Relaxed structures from a DFT study of an adlayer of OH on Ir(111)

They can include metastable forms and reference structures, such as a clean host or a free molecule. Learned potentials proposed many of the starting structures, and made any amorphous part.

A slab (H14Ir96O14), relaxed in rev-vdW-DF2 with the first 64 atoms held:
124
Lattice="10.9144 0 0 -5.4572 9.4522 0 0 0 27.5" pbc="T T F"
Ir 1.364 0.788 6
Ir 4.093 0.788 6
Ir 6.822 0.788 6
Ir 9.55 0.788 6
Ir 0 3.151 6
Ir 2.729 3.151 6
Ir 5.457 3.151 6
Ir 8.186 3.151 6
Ir -1.364 5.514 6
Ir 1.364 5.514 6
Ir 4.093 5.514 6
Ir 6.822 5.514 6
Ir -2.729 7.877 6
Ir 0 7.877 6
Ir 2.729 7.877 6
Ir 5.457 7.877 6
Ir 0 0 8.228
Ir 2.729 0 8.228
Ir 5.457 0 8.228
Ir 8.186 0 8.228
Ir -1.364 2.363 8.228
Ir 1.364 2.363 8.228
Ir 4.093 2.363 8.228
Ir 6.822 2.363 8.228
Ir -2.729 4.726 8.228
Ir 0 4.726 8.228
Ir 2.729 4.726 8.228
Ir 5.457 4.726 8.228
Ir -4.093 7.089 8.228
Ir -1.364 7.089 8.228
Ir 1.364 7.089 8.228
Ir 4.093 7.089 8.228
Ir 0 1.575 10.456
Ir 2.729 1.575 10.456
Ir 5.457 1.575 10.456
Ir 8.186 1.575 10.456
Ir -1.364 3.938 10.456
Ir 1.364 3.938 10.456
Ir 4.093 3.938 10.456
Ir 6.822 3.938 10.456
Ir -2.729 6.301 10.456
Ir 0 6.301 10.456
Ir 2.729 6.301 10.456
Ir 5.457 6.301 10.456
Ir -4.093 8.665 10.456
Ir -1.364 8.665 10.456
Ir 1.364 8.665 10.456
Ir 4.093 8.665 10.456
Ir 1.364 0.788 12.684
Ir 4.093 0.788 12.684
Ir 6.822 0.788 12.684
Ir 9.55 0.788 12.684
Ir 0 3.151 12.684
Ir 2.729 3.151 12.684
Ir 5.457 3.151 12.684
Ir 8.186 3.151 12.684
Ir -1.364 5.514 12.684
Ir 1.364 5.514 12.684
Ir 4.093 5.514 12.684
Ir 6.822 5.514 12.684
Ir -2.729 7.877 12.684
Ir 0 7.877 12.684
Ir 2.729 7.877 12.684
Ir 5.457 7.877 12.684
Ir 1.353 2.375 14.931
Ir 4.081 2.373 14.929
Ir 6.81 2.375 14.931
Ir 9.538 2.373 14.929
Ir -1.338 7.073 14.931
Ir 4.119 7.073 14.931
Ir -5.443 9.446 14.911
Ir -2.699 9.436 14.885
Ir 0.014 9.446 14.911
Ir 2.758 9.436 14.885
Ir -2.718 4.728 14.953
Ir 0.013 4.734 14.953
Ir 2.739 4.728 14.953
Ir 5.47 4.734 14.953
Ir -4.072 7.086 14.959
Ir 1.385 7.086 14.959
Ir 2.712 1.529 17.076
Ir 8.169 1.529 17.076
Ir -0.059 1.599 17.064
Ir 5.398 1.599 17.064
Ir -1.366 3.934 17.112
Ir 1.394 3.907 17.126
Ir 4.091 3.935 17.112
Ir 6.852 3.907 17.126
Ir -2.717 6.33 17.122
Ir 0.032 6.291 17.122
Ir 2.74 6.33 17.122
Ir 5.49 6.291 17.122
Ir -1.295 8.649 17.087
Ir 4.162 8.649 17.087
Ir -4.035 8.713 17.09
Ir 1.422 8.713 17.09
O 2.056 0.449 18.749
O 7.515 0.449 18.749
O -1.197 8.582 19.034
O 4.261 8.582 19.033
H 1.247 0.938 19.141
H 6.705 0.937 19.141
O -0.176 1.55 19.07
O 5.283 1.551 19.07
O -1.339 3.924 19.104
O 1.472 3.851 19.056
O 4.119 3.924 19.103
O 6.93 3.852 19.056
O 0.058 6.221 19.065
O 5.516 6.22 19.065
O -2.765 6.425 19.085
O 2.691 6.425 19.085
H 2.431 3.963 19.339
H 7.89 3.961 19.338
H 4.416 0.058 19.366
H 9.873 0.057 19.364
H -0.445 2.467 19.375
H 5.012 2.467 19.374
H -0.838 4.749 19.376
H 4.621 4.749 19.376
H 1.016 6.294 19.361
H 6.474 6.293 19.361
H -2.217 7.21 19.375
H 3.24 7.209 19.374

A slab (H14Ir96O14), relaxed in rev-vdW-DF2 with the first 64 atoms held:
124
Lattice="10.9144 0 0 -5.4572 9.4522 0 0 0 27.5" pbc="T T F"
Ir 1.364 0.788 6
Ir 4.093 0.788 6
Ir 6.822 0.788 6
Ir 9.55 0.788 6
Ir 0 3.151 6
Ir 2.729 3.151 6
Ir 5.457 3.151 6
Ir 8.186 3.151 6
Ir -1.364 5.514 6
Ir 1.364 5.514 6
Ir 4.093 5.514 6
Ir 6.822 5.514 6
Ir -2.729 7.877 6
Ir 0 7.877 6
Ir 2.729 7.877 6
Ir 5.457 7.877 6
Ir 0 0 8.228
Ir 2.729 0 8.228
Ir 5.457 0 8.228
Ir 8.186 0 8.228
Ir -1.364 2.363 8.228
Ir 1.364 2.363 8.228
Ir 4.093 2.363 8.228
Ir 6.822 2.363 8.228
Ir -2.729 4.726 8.228
Ir 0 4.726 8.228
Ir 2.729 4.726 8.228
Ir 5.457 4.726 8.228
Ir -4.093 7.089 8.228
Ir -1.364 7.089 8.228
Ir 1.364 7.089 8.228
Ir 4.093 7.089 8.228
Ir 0 1.575 10.456
Ir 2.729 1.575 10.456
Ir 5.457 1.575 10.456
Ir 8.186 1.575 10.456
Ir -1.364 3.938 10.456
Ir 1.364 3.938 10.456
Ir 4.093 3.938 10.456
Ir 6.822 3.938 10.456
Ir -2.729 6.301 10.456
Ir 0 6.301 10.456
Ir 2.729 6.301 10.456
Ir 5.457 6.301 10.456
Ir -4.093 8.665 10.456
Ir -1.364 8.665 10.456
Ir 1.364 8.665 10.456
Ir 4.093 8.665 10.456
Ir 1.364 0.788 12.684
Ir 4.093 0.788 12.684
Ir 6.822 0.788 12.684
Ir 9.55 0.788 12.684
Ir 0 3.151 12.684
Ir 2.729 3.151 12.684
Ir 5.457 3.151 12.684
Ir 8.186 3.151 12.684
Ir -1.364 5.514 12.684
Ir 1.364 5.514 12.684
Ir 4.093 5.514 12.684
Ir 6.822 5.514 12.684
Ir -2.729 7.877 12.684
Ir 0 7.877 12.684
Ir 2.729 7.877 12.684
Ir 5.457 7.877 12.684
Ir -1.344 2.378 14.92
Ir 1.363 2.367 14.905
Ir 4.114 2.378 14.92
Ir 6.821 2.367 14.905
Ir -2.726 4.735 14.95
Ir 0 4.733 14.939
Ir 2.731 4.735 14.95
Ir 5.458 4.733 14.939
Ir -4.088 7.08 14.941
Ir 1.369 7.08 14.941
Ir -5.455 9.45 14.928
Ir -2.726 9.432 14.915
Ir 0.003 9.45 14.928
Ir 2.731 9.432 14.915
Ir -1.35 7.092 14.957
Ir 4.107 7.092 14.957
Ir 2.737 1.582 17.023
Ir 8.194 1.582 17.023
Ir 0.015 1.589 17.105
Ir 5.472 1.589 17.105
Ir -1.367 3.907 17.121
Ir 1.375 3.93 17.107
Ir 4.091 3.907 17.121
Ir 6.832 3.93 17.107
Ir -2.704 6.298 17.125
Ir 0.017 6.311 17.11
Ir 2.753 6.298 17.125
Ir 5.475 6.311 17.11
Ir -4.087 8.686 17.103
Ir -1.378 8.687 17.117
Ir 1.371 8.686 17.103
Ir 4.079 8.687 17.116
O -1.432 3.863 19.049
O 4.025 3.862 19.049
O -2.634 6.305 19.049
O 2.823 6.305 19.049
O -1.454 8.757 19.04
O 4.003 8.757 19.04
O 0.134 1.565 19.061
O 5.591 1.565 19.061
O 1.376 3.911 19.1
O 6.834 3.911 19.1
O 0.033 6.299 19.091
O 5.49 6.299 19.091
O -4.091 8.693 19.09
O 1.367 8.693 19.09
H 3.059 3.907 19.328
H 8.516 3.907 19.328
H -1.665 6.303 19.325
H 3.792 6.303 19.325
H -2.422 8.698 19.319
H 3.035 8.698 19.319
H 0.873 0.075 19.366
H 6.33 0.075 19.366
H 0.49 2.455 19.357
H 5.947 2.455 19.357
H 0.929 4.757 19.39
H 6.386 4.757 19.39
H 0.491 7.141 19.38
H 5.948 7.141 19.38

A slab (H14Ir96O14), relaxed in rev-vdW-DF2 with the first 64 atoms held:
124
Lattice="10.9144 0 0 -5.4572 9.4522 0 0 0 27.5" pbc="T T F"
Ir 1.364 0.788 6
Ir 4.093 0.788 6
Ir 6.822 0.788 6
Ir 9.55 0.788 6
Ir 0 3.151 6
Ir 2.729 3.151 6
Ir 5.457 3.151 6
Ir 8.186 3.151 6
Ir -1.364 5.514 6
Ir 1.364 5.514 6
Ir 4.093 5.514 6
Ir 6.822 5.514 6
Ir -2.729 7.877 6
Ir 0 7.877 6
Ir 2.729 7.877 6
Ir 5.457 7.877 6
Ir 0 0 8.228
Ir 2.729 0 8.228
Ir 5.457 0 8.228
Ir 8.186 0 8.228
Ir -1.364 2.363 8.228
Ir 1.364 2.363 8.228
Ir 4.093 2.363 8.228
Ir 6.822 2.363 8.228
Ir -2.729 4.726 8.228
Ir 0 4.726 8.228
Ir 2.729 4.726 8.228
Ir 5.457 4.726 8.228
Ir -4.093 7.089 8.228
Ir -1.364 7.089 8.228
Ir 1.364 7.089 8.228
Ir 4.093 7.089 8.228
Ir 0 1.575 10.456
Ir 2.729 1.575 10.456
Ir 5.457 1.575 10.456
Ir 8.186 1.575 10.456
Ir -1.364 3.938 10.456
Ir 1.364 3.938 10.456
Ir 4.093 3.938 10.456
Ir 6.822 3.938 10.456
Ir -2.729 6.301 10.456
Ir 0 6.301 10.456
Ir 2.729 6.301 10.456
Ir 5.457 6.301 10.456
Ir -4.093 8.665 10.456
Ir -1.364 8.665 10.456
Ir 1.364 8.665 10.456
Ir 4.093 8.665 10.456
Ir 1.364 0.788 12.684
Ir 4.093 0.788 12.684
Ir 6.822 0.788 12.684
Ir 9.55 0.788 12.684
Ir 0 3.151 12.684
Ir 2.729 3.151 12.684
Ir 5.457 3.151 12.684
Ir 8.186 3.151 12.684
Ir -1.364 5.514 12.684
Ir 1.364 5.514 12.684
Ir 4.093 5.514 12.684
Ir 6.822 5.514 12.684
Ir -2.729 7.877 12.684
Ir 0 7.877 12.684
Ir 2.729 7.877 12.684
Ir 5.457 7.877 12.684
Ir 2.74 0.001 14.939
Ir -1.355 2.348 14.926
Ir 4.095 2.348 14.944
Ir 6.82 2.334 14.921
Ir 1.374 2.356 14.947
Ir -2.724 4.732 14.851
Ir -0.002 4.711 14.945
Ir 5.454 4.698 14.931
Ir -4.097 7.109 14.873
Ir -1.361 7.079 14.945
Ir 4.095 7.072 14.945
Ir -0.002 9.434 14.948
Ir 2.727 9.415 14.942
Ir 5.452 9.447 14.925
Ir 2.727 4.71 14.967
Ir 1.359 7.066 14.958
Ir 8.213 1.517 17.073
Ir -0.013 1.581 17.097
Ir 2.739 1.591 17.116
Ir 5.483 1.594 17.119
Ir 1.327 3.937 17.124
Ir 4.14 3.946 17.128
Ir 6.881 3.917 17.057
Ir -1.424 3.969 17.079
Ir -2.792 6.349 17.075
Ir -0.025 6.287 17.124
Ir 2.757 6.267 17.119
Ir 5.514 6.284 17.078
Ir -1.36 8.65 17.117
Ir 4.096 8.623 17.114
Ir -4.091 8.709 17.078
Ir 1.364 8.663 17.126
O 8.197 3.995 18.712
O 6.749 6.226 18.747
O 4.123 8.56 19.038
O -4.099 8.698 19.036
O -0.015 1.541 19.075
O 2.781 1.563 19.064
O 5.534 1.589 19.075
O 8.256 1.568 19.065
H 8.213 3.023 19.107
O 1.19 3.866 19.105
O 4.119 3.899 19.112
O 0.014 6.253 19.109
O 2.803 6.285 19.119
O -1.382 8.587 19.057
O 1.363 8.66 19.054
H 6.711 7.165 19.155
H 9.181 1.313 19.349
H 3.576 7.765 19.328
H 0.815 0.024 19.356
H 6.627 0.128 19.38
H 0.464 2.384 19.356
H 3.144 2.449 19.357
H 5.32 2.49 19.421
H 0.649 4.644 19.406
H 3.649 4.723 19.421
H 1.859 6.41 19.406
H -0.426 7.079 19.444
H -1.781 9.438 19.39

A slab (H14Ir96O14), relaxed in rev-vdW-DF2 with the first 64 atoms held:
124
Lattice="10.9144 0 0 -5.4572 9.4522 0 0 0 27.5" pbc="T T F"
Ir 1.364 0.788 6
Ir 4.093 0.788 6
Ir 6.822 0.788 6
Ir 9.55 0.788 6
Ir 0 3.151 6
Ir 2.729 3.151 6
Ir 5.457 3.151 6
Ir 8.186 3.151 6
Ir -1.364 5.514 6
Ir 1.364 5.514 6
Ir 4.093 5.514 6
Ir 6.822 5.514 6
Ir -2.729 7.877 6
Ir 0 7.877 6
Ir 2.729 7.877 6
Ir 5.457 7.877 6
Ir 0 0 8.228
Ir 2.729 0 8.228
Ir 5.457 0 8.228
Ir 8.186 0 8.228
Ir -1.364 2.363 8.228
Ir 1.364 2.363 8.228
Ir 4.093 2.363 8.228
Ir 6.822 2.363 8.228
Ir -2.729 4.726 8.228
Ir 0 4.726 8.228
Ir 2.729 4.726 8.228
Ir 5.457 4.726 8.228
Ir -4.093 7.089 8.228
Ir -1.364 7.089 8.228
Ir 1.364 7.089 8.228
Ir 4.093 7.089 8.228
Ir 0 1.575 10.456
Ir 2.729 1.575 10.456
Ir 5.457 1.575 10.456
Ir 8.186 1.575 10.456
Ir -1.364 3.938 10.456
Ir 1.364 3.938 10.456
Ir 4.093 3.938 10.456
Ir 6.822 3.938 10.456
Ir -2.729 6.301 10.456
Ir 0 6.301 10.456
Ir 2.729 6.301 10.456
Ir 5.457 6.301 10.456
Ir -4.093 8.665 10.456
Ir -1.364 8.665 10.456
Ir 1.364 8.665 10.456
Ir 4.093 8.665 10.456
Ir 1.364 0.788 12.684
Ir 4.093 0.788 12.684
Ir 6.822 0.788 12.684
Ir 9.55 0.788 12.684
Ir 0 3.151 12.684
Ir 2.729 3.151 12.684
Ir 5.457 3.151 12.684
Ir 8.186 3.151 12.684
Ir -1.364 5.514 12.684
Ir 1.364 5.514 12.684
Ir 4.093 5.514 12.684
Ir 6.822 5.514 12.684
Ir -2.729 7.877 12.684
Ir 0 7.877 12.684
Ir 2.729 7.877 12.684
Ir 5.457 7.877 12.684
Ir 5.445 0.006 14.915
Ir 8.208 0.008 14.907
Ir -1.352 2.354 14.942
Ir 6.836 2.357 14.943
Ir -0.003 4.7 14.909
Ir 2.735 4.713 14.936
Ir 8.183 4.716 14.938
Ir -4.086 7.079 14.947
Ir -1.372 7.089 14.9
Ir 1.393 7.073 14.887
Ir 4.111 7.076 14.941
Ir -5.45 9.44 14.95
Ir -2.733 9.446 14.948
Ir 1.384 2.357 14.955
Ir 4.108 2.356 14.951
Ir 5.456 4.716 14.95
Ir 0.021 6.331 17.023
Ir 1.356 8.648 17.028
Ir 0.01 1.564 17.111
Ir 2.749 1.574 17.116
Ir 5.481 1.569 17.123
Ir 8.19 1.572 17.118
Ir 1.347 3.949 17.113
Ir 6.834 3.948 17.114
Ir -1.346 3.956 17.097
Ir 4.082 3.956 17.114
Ir -2.69 6.315 17.102
Ir 2.695 6.321 17.107
Ir 5.461 6.309 17.114
Ir -4.084 8.659 17.115
Ir -1.317 8.657 17.113
Ir 4.066 8.669 17.108
O 5.522 1.581 19.042
O 0.081 1.496 19.073
O 2.812 1.565 19.065
O 8.247 1.559 19.074
O 1.262 3.93 19.062
O 4.006 3.948 19.062
O 6.782 3.94 19.061
O -1.333 3.99 19.088
O -2.561 6.303 19.061
O 2.693 6.312 19.064
O 5.521 6.289 19.06
O -4.148 8.62 19.062
O -1.32 8.607 19.076
O 3.93 8.648 19.065
H 0.826 0.006 19.345
H 9.004 0.084 19.349
H 3.263 2.421 19.345
H 5.981 2.425 19.338
H 0.304 4.124 19.317
H 6.319 4.785 19.349
H 5.976 7.141 19.348
H -2.154 7.184 19.341
H 3.734 0.012 19.388
H 0.75 2.179 19.357
H 8.732 2.379 19.369
H -1.842 4.819 19.352
H 3.515 4.775 19.354
H 3.169 7.147 19.354

A slab (H16Ir96O16), relaxed in rev-vdW-DF2 with the first 64 atoms held:
128
Lattice="10.9144 0 0 -5.4572 9.4522 0 0 0 27.5" pbc="T T F"
Ir 1.364 0.788 6
Ir 4.093 0.788 6
Ir 6.822 0.788 6
Ir 9.55 0.788 6
Ir 0 3.151 6
Ir 2.729 3.151 6
Ir 5.457 3.151 6
Ir 8.186 3.151 6
Ir -1.364 5.514 6
Ir 1.364 5.514 6
Ir 4.093 5.514 6
Ir 6.822 5.514 6
Ir -2.729 7.877 6
Ir 0 7.877 6
Ir 2.729 7.877 6
Ir 5.457 7.877 6
Ir 0 0 8.228
Ir 2.729 0 8.228
Ir 5.457 0 8.228
Ir 8.186 0 8.228
Ir -1.364 2.363 8.228
Ir 1.364 2.363 8.228
Ir 4.093 2.363 8.228
Ir 6.822 2.363 8.228
Ir -2.729 4.726 8.228
Ir 0 4.726 8.228
Ir 2.729 4.726 8.228
Ir 5.457 4.726 8.228
Ir -4.093 7.089 8.228
Ir -1.364 7.089 8.228
Ir 1.364 7.089 8.228
Ir 4.093 7.089 8.228
Ir 0 1.575 10.456
Ir 2.729 1.575 10.456
Ir 5.457 1.575 10.456
Ir 8.186 1.575 10.456
Ir -1.364 3.938 10.456
Ir 1.364 3.938 10.456
Ir 4.093 3.938 10.456
Ir 6.822 3.938 10.456
Ir -2.729 6.301 10.456
Ir 0 6.301 10.456
Ir 2.729 6.301 10.456
Ir 5.457 6.301 10.456
Ir -4.093 8.665 10.456
Ir -1.364 8.665 10.456
Ir 1.364 8.665 10.456
Ir 4.093 8.665 10.456
Ir 1.364 0.788 12.684
Ir 4.093 0.788 12.684
Ir 6.822 0.788 12.684
Ir 9.55 0.788 12.684
Ir 0 3.151 12.684
Ir 2.729 3.151 12.684
Ir 5.457 3.151 12.684
Ir 8.186 3.151 12.684
Ir -1.364 5.514 12.684
Ir 1.364 5.514 12.684
Ir 4.093 5.514 12.684
Ir 6.822 5.514 12.684
Ir -2.729 7.877 12.684
Ir 0 7.877 12.684
Ir 2.729 7.877 12.684
Ir 5.457 7.877 12.684
Ir -1.349 2.351 14.938
Ir 1.379 2.351 14.938
Ir 4.108 2.351 14.938
Ir 6.836 2.351 14.938
Ir 0.001 4.715 14.938
Ir 2.73 4.714 14.938
Ir 5.458 4.714 14.938
Ir 8.187 4.714 14.938
Ir -4.078 7.077 14.938
Ir -1.35 7.077 14.938
Ir 1.379 7.077 14.938
Ir 4.107 7.077 14.938
Ir -2.728 9.44 14.938
Ir 0.001 9.44 14.938
Ir 2.73 9.441 14.938
Ir 5.458 9.44 14.938
Ir 0.014 1.578 17.105
Ir 2.743 1.577 17.104
Ir 5.471 1.578 17.104
Ir 8.2 1.578 17.105
Ir -1.36 3.94 17.105
Ir 1.368 3.94 17.105
Ir 4.097 3.939 17.105
Ir 6.825 3.94 17.105
Ir -2.715 6.303 17.105
Ir 0.014 6.304 17.105
Ir 2.743 6.303 17.105
Ir 5.471 6.304 17.105
Ir -4.089 8.666 17.105
Ir -1.36 8.666 17.105
Ir 1.368 8.666 17.105
Ir 4.097 8.665 17.105
O 0.073 1.553 19.053
O 2.802 1.552 19.053
O 5.531 1.552 19.052
O 8.259 1.553 19.052
O -1.413 3.916 19.054
O 1.317 3.915 19.054
O 4.045 3.915 19.054
O 6.774 3.915 19.054
O -2.655 6.278 19.053
O 0.073 6.279 19.053
O 2.802 6.279 19.053
O 5.53 6.279 19.053
O -4.14 8.641 19.053
O -1.412 8.642 19.053
O 1.317 8.642 19.053
O 4.045 8.641 19.054
H 0.88 0.045 19.347
H 3.608 0.046 19.346
H 6.337 0.045 19.347
H 9.064 0.044 19.348
H 0.517 2.406 19.345
H 3.246 2.405 19.345
H 5.974 2.406 19.345
H 8.702 2.406 19.345
H -1.85 4.772 19.346
H 0.879 4.771 19.347
H 3.607 4.771 19.348
H 6.336 4.771 19.347
H -2.211 7.131 19.346
H 0.518 7.132 19.345
H 3.245 7.133 19.344
H 5.974 7.131 19.346

A slab (H16Ir96O16), relaxed in rev-vdW-DF2 with the first 64 atoms held:
128
Lattice="10.9144 0 0 -5.4572 9.4522 0 0 0 27.5" pbc="T T F"
Ir 1.364 0.788 6
Ir 4.093 0.788 6
Ir 6.822 0.788 6
Ir 9.55 0.788 6
Ir 0 3.151 6
Ir 2.729 3.151 6
Ir 5.457 3.151 6
Ir 8.186 3.151 6
Ir -1.364 5.514 6
Ir 1.364 5.514 6
Ir 4.093 5.514 6
Ir 6.822 5.514 6
Ir -2.729 7.877 6
Ir 0 7.877 6
Ir 2.729 7.877 6
Ir 5.457 7.877 6
Ir 0 0 8.228
Ir 2.729 0 8.228
Ir 5.457 0 8.228
Ir 8.186 0 8.228
Ir -1.364 2.363 8.228
Ir 1.364 2.363 8.228
Ir 4.093 2.363 8.228
Ir 6.822 2.363 8.228
Ir -2.729 4.726 8.228
Ir 0 4.726 8.228
Ir 2.729 4.726 8.228
Ir 5.457 4.726 8.228
Ir -4.093 7.089 8.228
Ir -1.364 7.089 8.228
Ir 1.364 7.089 8.228
Ir 4.093 7.089 8.228
Ir 0 1.575 10.456
Ir 2.729 1.575 10.456
Ir 5.457 1.575 10.456
Ir 8.186 1.575 10.456
Ir -1.364 3.938 10.456
Ir 1.364 3.938 10.456
Ir 4.093 3.938 10.456
Ir 6.822 3.938 10.456
Ir -2.729 6.301 10.456
Ir 0 6.301 10.456
Ir 2.729 6.301 10.456
Ir 5.457 6.301 10.456
Ir -4.093 8.665 10.456
Ir -1.364 8.665 10.456
Ir 1.364 8.665 10.456
Ir 4.093 8.665 10.456
Ir 1.364 0.788 12.684
Ir 4.093 0.788 12.684
Ir 6.822 0.788 12.684
Ir 9.55 0.788 12.684
Ir 0 3.151 12.684
Ir 2.729 3.151 12.684
Ir 5.457 3.151 12.684
Ir 8.186 3.151 12.684
Ir -1.364 5.514 12.684
Ir 1.364 5.514 12.684
Ir 4.093 5.514 12.684
Ir 6.822 5.514 12.684
Ir -2.729 7.877 12.684
Ir 0 7.877 12.684
Ir 2.729 7.877 12.684
Ir 5.457 7.877 12.684
Ir 2.731 0.009 14.938
Ir 8.188 0.009 14.938
Ir -1.355 2.362 14.933
Ir 1.364 2.367 14.945
Ir 4.103 2.362 14.933
Ir 6.822 2.367 14.945
Ir -2.712 4.721 14.939
Ir 0.015 4.734 14.939
Ir 2.745 4.721 14.939
Ir 5.473 4.734 14.939
Ir -4.075 7.094 14.946
Ir -1.356 7.088 14.932
Ir 1.382 7.094 14.946
Ir 4.101 7.088 14.932
Ir 0.001 9.446 14.938
Ir 5.459 9.446 14.938
Ir 0.007 1.597 17.107
Ir 2.735 1.559 17.105
Ir 5.464 1.597 17.107
Ir 8.192 1.559 17.105
Ir -1.345 3.946 17.098
Ir 1.405 3.935 17.113
Ir 4.112 3.946 17.098
Ir 6.862 3.935 17.113
Ir -2.716 6.322 17.107
Ir 0.015 6.287 17.105
Ir 2.742 6.322 17.107
Ir 5.472 6.287 17.105
Ir -4.112 8.662 17.112
Ir -1.363 8.672 17.099
Ir 1.345 8.662 17.112
Ir 4.094 8.672 17.099
O 1.479 3.937 19.036
O 6.936 3.936 19.036
O -4.177 8.668 19.036
O 1.281 8.668 19.036
O 2.727 1.513 19.055
O 8.184 1.513 19.055
O 0.04 1.629 19.055
O 5.498 1.628 19.055
O -1.319 3.939 19.076
O 4.138 3.939 19.076
O 0.033 6.236 19.055
O 5.49 6.236 19.055
O -2.743 6.359 19.055
O 2.714 6.359 19.055
O -1.379 8.662 19.077
O 4.079 8.662 19.077
H 1.764 1.506 19.339
H 7.222 1.506 19.34
H -0.406 2.479 19.348
H 5.052 2.479 19.348
H 2.445 3.96 19.32
H 7.903 3.96 19.32
H 0.996 6.248 19.34
H 6.453 6.248 19.34
H -2.287 7.205 19.347
H 3.171 7.205 19.347
H 0.314 8.672 19.319
H 5.771 8.673 19.32
H 3.601 0.05 19.357
H 9.058 0.05 19.356
H -0.832 4.775 19.354
H 4.626 4.775 19.354

A slab (H17Ir96O17), relaxed in rev-vdW-DF2 with the first 64 atoms held:
130
Lattice="10.9144 0 0 -5.4572 9.4522 0 0 0 27.5" pbc="T T F"
Ir 1.364 0.788 6
Ir 4.093 0.788 6
Ir 6.822 0.788 6
Ir 9.55 0.788 6
Ir 0 3.151 6
Ir 2.729 3.151 6
Ir 5.457 3.151 6
Ir 8.186 3.151 6
Ir -1.364 5.514 6
Ir 1.364 5.514 6
Ir 4.093 5.514 6
Ir 6.822 5.514 6
Ir -2.729 7.877 6
Ir 0 7.877 6
Ir 2.729 7.877 6
Ir 5.457 7.877 6
Ir 0 0 8.228
Ir 2.729 0 8.228
Ir 5.457 0 8.228
Ir 8.186 0 8.228
Ir -1.364 2.363 8.228
Ir 1.364 2.363 8.228
Ir 4.093 2.363 8.228
Ir 6.822 2.363 8.228
Ir -2.729 4.726 8.228
Ir 0 4.726 8.228
Ir 2.729 4.726 8.228
Ir 5.457 4.726 8.228
Ir -4.093 7.089 8.228
Ir -1.364 7.089 8.228
Ir 1.364 7.089 8.228
Ir 4.093 7.089 8.228
Ir 0 1.575 10.456
Ir 2.729 1.575 10.456
Ir 5.457 1.575 10.456
Ir 8.186 1.575 10.456
Ir -1.364 3.938 10.456
Ir 1.364 3.938 10.456
Ir 4.093 3.938 10.456
Ir 6.822 3.938 10.456
Ir -2.729 6.301 10.456
Ir 0 6.301 10.456
Ir 2.729 6.301 10.456
Ir 5.457 6.301 10.456
Ir -4.093 8.665 10.456
Ir -1.364 8.665 10.456
Ir 1.364 8.665 10.456
Ir 4.093 8.665 10.456
Ir 1.364 0.788 12.684
Ir 4.093 0.788 12.684
Ir 6.822 0.788 12.684
Ir 9.55 0.788 12.684
Ir 0 3.151 12.684
Ir 2.729 3.151 12.684
Ir 5.457 3.151 12.684
Ir 8.186 3.151 12.684
Ir -1.364 5.514 12.684
Ir 1.364 5.514 12.684
Ir 4.093 5.514 12.684
Ir 6.822 5.514 12.684
Ir -2.729 7.877 12.684
Ir 0 7.877 12.684
Ir 2.729 7.877 12.684
Ir 5.457 7.877 12.684
Ir 2.72 0.005 14.936
Ir 8.185 0.005 14.939
Ir -1.36 2.361 14.912
Ir 1.363 2.364 14.929
Ir 4.092 2.367 14.93
Ir 6.81 2.361 14.922
Ir -2.715 4.718 14.916
Ir 0.012 4.732 14.921
Ir 2.744 4.726 14.941
Ir 5.467 4.731 14.934
Ir -4.084 7.09 14.946
Ir -1.362 7.093 14.912
Ir 1.362 7.096 14.942
Ir -0.008 9.45 14.931
Ir 5.451 9.442 14.94
Ir 4.092 7.088 14.96
Ir 0.015 1.623 17.096
Ir 2.73 1.559 17.099
Ir 5.454 1.588 17.094
Ir 8.16 1.592 17.088
Ir -1.355 3.934 17.071
Ir 1.385 3.917 17.099
Ir 4.103 3.944 17.105
Ir 6.88 3.901 17.102
Ir -2.687 6.31 17.095
Ir -0.032 6.279 17.09
Ir -4.105 8.658 17.113
Ir -1.367 8.667 17.093
Ir 1.334 8.668 17.109
Ir 2.541 6.237 17.213
Ir 5.678 6.158 17.202
Ir 4.08 8.888 17.202
O 4.146 7.074 17.991
O 2.733 1.507 19.049
O 5.472 1.605 19.048
O 8.107 1.623 19.048
O 0.08 1.699 19.045
O 1.438 3.883 19.036
O 6.975 3.853 19.022
O -0.13 6.165 19.044
H 4.153 7.065 19.012
O -4.157 8.672 19.046
O -1.344 3.918 19.05
O 4.141 3.912 19.093
O -2.655 6.346 19.057
O -1.376 8.66 19.076
O 1.282 8.658 19.073
O 5.773 6.042 19.187
O 2.345 6.302 19.235
O 4.103 9.037 19.175
H 1.772 1.559 19.334
H 7.136 1.56 19.316
H 4.982 2.435 19.336
H -0.376 2.553 19.327
H 2.392 3.923 19.337
H 7.954 3.88 19.289
H -0.925 4.811 19.304
H 0.819 5.967 19.348
H -2.214 7.207 19.336
H 0.311 8.669 19.337
H 3.59 0.041 19.352
H 9.037 0.419 19.414
H 4.767 4.631 19.403
H 6.754 6.126 19.426
H 2.04 7.256 19.406
H -5.075 8.926 19.358
